Relaxed structures: Fm-3m NiSi2(111) on Fd-3m LiGa(111)

4 cells of NiSi2(111) on 3 of LiGa(111), with [1-10] along [1-21]; the film is strained by −1.1% and −1.1% in the plane and +0.9% along its normal. The learned potential PET-MAD placed the film on the substrate, for up to three pairs of terminations. DFT then relaxed up to 6 Å on each side of the interface, with the rest of the substrate held and the rest of the film rigid, and the same atoms of each slab alone.

The strained slab of Fm-3m NiSi2(111) alone (16 Ni and 32 Si atoms), relaxed in r2SCAN+rVV10:
48
Lattice="0 7.5188 0 -6.5115 -3.7594 0 0 0 24" pbc="T T F"
Si -3.264 -0.616 6.631
Si -0.008 1.264 6.631
Si -3.264 3.144 6.631
Si -0.008 5.024 6.631
Ni -5.435 -0.616 7.358
Ni -2.179 1.263 7.358
Ni -5.435 3.143 7.358
Ni -2.179 5.023 7.358
Si -4.349 -2.495 8.073
Si -1.093 -0.616 8.073
Si -4.349 1.264 8.073
Si -1.093 3.144 8.073
Si -5.437 -0.622 9.637
Si -2.181 1.258 9.637
Si -5.437 3.138 9.637
Si -2.181 5.017 9.637
Ni -4.351 -2.501 10.439
Ni -1.095 -0.621 10.439
Ni -4.351 1.259 10.439
Ni -1.095 3.138 10.439
Si -3.264 -0.619 11.227
Si -0.009 1.261 11.227
Si -3.264 3.141 11.227
Si -0.009 5.02 11.227
Si -4.35 -2.503 12.77
Si -1.094 -0.623 12.77
Si -4.35 1.256 12.77
Si -1.094 3.136 12.77
Ni -3.265 -0.623 13.541
Ni -0.01 1.257 13.541
Ni -3.265 3.136 13.541
Ni -0.01 5.016 13.541
Si -5.436 -0.622 14.355
Si -2.18 1.258 14.355
Si -5.436 3.137 14.355
Si -2.18 5.017 14.355
Si -3.265 -0.623 15.907
Si -0.009 1.256 15.907
Si -3.265 3.136 15.907
Si -0.009 5.016 15.907
Ni -5.436 -0.624 16.647
Ni -2.18 1.256 16.647
Ni -5.436 3.136 16.647
Ni -2.18 5.015 16.647
Si -4.35 -2.501 17.422
Si -1.095 -0.621 17.422
Si -4.35 1.258 17.422
Si -1.095 3.138 17.422
